Relaxed structures: Fddd TiSi2(001) on Fm-3m Cu(111)

4 cells of TiSi2(001) on 13 of Cu(111), with [100] along [3-41]; the film is strained by −4.2% and −4.8% in the plane and +2.2% along its normal. The learned potential PET-MAD placed the film on the substrate, for up to three pairs of terminations. DFT then relaxed up to 6 Å on each side of the interface, with the rest of the substrate held and the rest of the film rigid, and the same atoms of each slab alone.

The interface (78 Cu, 48 Si and 24 Ti atoms), relaxed in r2SCAN+rVV10:
150
Lattice="-2.5239 8.7432 0 -6.3098 -6.5574 0 0 0 38.4" pbc="T T F"
Cu -6.309 -3.648 7.582
Cu -3.785 -3.648 7.582
Cu -7.571 -1.462 7.582
Cu -5.047 -1.462 7.582
Cu -2.523 -1.462 7.582
Cu -6.309 0.724 7.582
Cu -3.785 0.724 7.582
Cu -1.261 0.724 7.582
Cu -7.571 2.909 7.582
Cu -5.047 2.909 7.582
Cu -2.523 2.909 7.582
Cu -3.785 5.095 7.582
Cu -2.523 7.281 7.582
Cu -6.31 -5.106 9.61
Cu -5.048 -2.92 9.61
Cu -6.31 -0.734 9.61
Cu -3.786 -0.734 9.61
Cu -1.262 -0.734 9.61
Cu -7.572 1.452 9.61
Cu -5.048 1.452 9.61
Cu -2.524 1.452 9.61
Cu -6.31 3.638 9.61
Cu -3.786 3.638 9.61
Cu -1.262 3.638 9.61
Cu -5.048 5.823 9.61
Cu -2.524 5.823 9.61
Cu -5.043 -4.369 11.643
Cu -6.305 -2.184 11.643
Cu -3.781 -2.184 11.643
Cu -7.567 0.002 11.643
Cu -5.043 0.002 11.643
Cu -2.519 0.002 11.643
Cu -8.829 2.188 11.643
Cu -6.305 2.188 11.643
Cu -3.781 2.188 11.643
Cu -1.257 2.188 11.643
Cu -5.043 4.374 11.643
Cu -2.519 4.374 11.643
Cu -3.781 6.559 11.643
Cu -6.3 -3.63 13.708
Cu -3.783 -3.602 13.68
Cu -7.576 -1.441 13.689
Cu -5.058 -1.442 13.704
Cu -2.518 -1.445 13.706
Cu -6.306 0.738 13.685
Cu -3.757 0.737 13.685
Cu -1.245 0.745 13.714
Cu -7.567 2.93 13.677
Cu -5.048 2.917 13.69
Cu -2.521 2.915 13.687
Cu -3.786 5.1 13.708
Cu -2.541 7.281 13.689
Cu -3.799 -0.709 15.74
Cu -5.006 1.426 15.697
Cu -7.633 1.47 15.676
Cu -3.793 3.61 15.748
Cu -6.298 3.733 15.682
Cu -1.272 3.667 15.704
Cu -6.264 -5.064 15.773
Cu -5.048 -2.87 15.771
Cu -6.346 -0.687 15.761
Cu -1.259 -0.687 15.77
Cu -2.507 1.483 15.787
Cu -2.545 5.826 15.774
Cu -5.033 5.854 15.762
Cu -6.321 2.208 17.485
Cu -6.375 -2.185 17.767
Cu -3.739 -2.16 17.784
Cu -2.588 -0.013 17.788
Cu -7.69 0.115 17.847
Cu -1.226 2.237 17.785
Cu -4.947 4.305 17.849
Cu -2.541 4.317 17.785
Cu -3.78 6.654 17.814
Cu -6.258 -6.38 17.923
Cu -4.893 -4.29 17.907
Cu -5.218 -0.052 17.914
Cu -3.864 2.043 17.916
Si -2.529 -1.46 19.924
Ti -6.325 2.195 19.918
Si -1.291 3.664 19.911
Si -5.74 -4.797 20.005
Ti -5.067 -2.171 20.012
Si -6.877 -0.405 20.002
Si -4.383 0.45 20.012
Ti -1.905 1.099 20.024
Si -3.737 2.989 20.04
Si -5.79 4.798 20
Ti -3.177 5.464 20.038
Si -2.598 7.939 20.026
Ti -6.651 -3.823 22.142
Ti -3.481 -0.533 22.146
Si -5.35 1.296 22.148
Si -7.306 3.092 22.145
Si -4.089 -3.081 22.185
Si -6.045 -1.272 22.184
Si -0.915 0.185 22.193
Ti -7.898 0.543 22.161
Si -2.904 2.013 22.196
Ti -4.759 3.845 22.159
Si -2.168 4.565 22.189
Si -4.178 6.378 22.189
Ti -4.437 -4.365 24.331
Si -6.288 -2.54 24.341
Si -3.844 -1.817 24.341
Ti -1.282 -1.086 24.345
Ti -5.695 0.009 24.332
Si -3.134 0.743 24.337
Si -0.687 1.458 24.334
Si -7.549 1.837 24.333
Si -5.105 2.55 24.332
Ti -2.54 3.287 24.346
Si -4.397 5.116 24.34
Si -1.949 5.828 24.339
Ti -6.013 -6.003 26.5
Si -5.422 -3.462 26.489
Ti -2.858 -2.724 26.5
Ti -7.275 -1.631 26.5
Si -4.707 -0.894 26.488
Si -2.268 -0.183 26.489
Si -6.684 0.91 26.489
Ti -4.12 1.648 26.5
Si -1.552 2.384 26.488
Si -5.969 3.477 26.488
Si -3.53 4.188 26.489
Si -2.814 6.756 26.488
Ti -5.069 -2.178 28.637
Ti -1.914 1.1 28.637
Ti -6.331 2.193 28.637
Ti -3.176 5.472 28.637
Si -5.672 -4.702 28.658
Si -2.517 -1.423 28.658
Si -6.934 -0.33 28.658
Si -4.468 0.343 28.657
Si -3.779 2.949 28.658
Si -1.313 3.622 28.657
Si -5.73 4.715 28.657
Si -2.575 7.993 28.657
Si -4.087 -3.114 30.768
Si -6.051 -1.247 30.773
Si -0.932 0.165 30.768
Si -5.349 1.257 30.768
Si -2.896 2.032 30.773
Si -7.313 3.125 30.773
Si -2.194 4.536 30.768
Si -4.158 6.403 30.773
Ti -6.646 -3.82 30.903
Ti -3.491 -0.541 30.903
Ti -7.908 0.552 30.903
Ti -4.753 3.83 30.903

The strained slab of Fddd TiSi2(001) alone (48 Si and 24 Ti atoms), relaxed in r2SCAN+rVV10:
72
Lattice="-2.5239 8.7432 0 -6.3098 -6.5574 0 0 0 24" pbc="T T F"
Ti -5.064 -2.178 6.516
Ti -1.911 1.1 6.516
Ti -6.328 2.194 6.516
Ti -3.171 5.471 6.516
Si -5.684 -4.719 6.604
Si -2.527 -1.443 6.605
Si -6.945 -0.349 6.604
Si -4.448 0.364 6.605
Si -3.79 2.93 6.604
Si -1.291 3.64 6.604
Si -5.709 4.734 6.604
Si -2.554 8.013 6.604
Ti -6.643 -3.818 8.768
Si -4.079 -3.081 8.752
Si -6.051 -1.278 8.752
Ti -3.488 -0.54 8.767
Si -0.924 0.198 8.752
Ti -7.904 0.553 8.767
Si -5.341 1.291 8.752
Si -2.896 2.001 8.752
Si -7.313 3.094 8.752
Ti -4.75 3.832 8.767
Si -2.186 4.569 8.751
Si -4.158 6.372 8.752
Ti -4.434 -4.365 10.915
Si -6.287 -2.537 10.932
Si -3.841 -1.821 10.931
Ti -1.278 -1.086 10.915
Ti -5.696 0.007 10.915
Si -3.132 0.741 10.931
Si -0.686 1.457 10.931
Si -7.549 1.834 10.931
Si -5.103 2.55 10.931
Ti -2.541 3.285 10.915
Si -4.394 5.113 10.931
Si -1.949 5.829 10.931
Ti -6.011 -6.004 13.082
Si -5.42 -3.463 13.071
Ti -2.856 -2.725 13.082
Ti -7.273 -1.632 13.082
Si -4.705 -0.896 13.07
Si -2.265 -0.185 13.071
Si -6.682 0.908 13.071
Ti -4.118 1.646 13.082
Si -1.55 2.383 13.07
Si -5.967 3.476 13.07
Si -3.528 4.187 13.071
Si -2.812 6.754 13.07
Si -5.67 -4.703 15.24
Ti -5.067 -2.18 15.219
Si -2.515 -1.424 15.24
Si -6.932 -0.331 15.24
Si -4.466 0.342 15.239
Ti -1.912 1.099 15.219
Ti -6.329 2.192 15.219
Si -3.777 2.947 15.24
Si -1.311 3.62 15.239
Si -5.728 4.713 15.239
Ti -3.174 5.471 15.219
Si -2.573 7.992 15.239
Si -4.085 -3.116 17.35
Si -0.93 0.163 17.35
Si -5.347 1.256 17.35
Si -2.192 4.535 17.35
Si -6.049 -1.248 17.355
Si -2.894 2.03 17.355
Si -7.311 3.123 17.355
Si -4.156 6.402 17.355
Ti -6.644 -3.821 17.485
Ti -3.489 -0.543 17.485
Ti -7.906 0.55 17.485
Ti -4.751 3.829 17.485
